Relaxed surfaces of V2OTe2 (I4/mmm)

Miller indices refer to the conventional cell with roughly a = 4.0 Å, c = 13.2 Å. A slab's termination, or an adsorbate's site, needn't be the most stable one. Unless it was free, the lattice is the bulk crystal's, which may come from another functional.

A (001) slab (4 O, 8 Te and 8 V atoms), relaxed in r2SCAN+rVV10:
20
Lattice="3.9482 0 0 0 3.9482 0 0 0 38.9974" pbc="T T F"
Te 1.974 1.974 7.264
O 0 0 9.229
V 1.974 0 9.224
V 0 1.974 9.224
Te 1.974 1.974 11.182
Te 0 0 14.117
V 1.974 0 16.075
V 0 1.974 16.075
O 1.974 1.974 16.075
Te 0 0 18.033
Te 1.974 1.974 20.964
O 0 0 22.922
V 1.974 0 22.923
V 0 1.974 22.923
Te 1.974 1.974 24.881
Te 0 0 27.816
V 1.974 0 29.773
V 0 1.974 29.773
O 1.974 1.974 29.768
Te 0 0 31.734
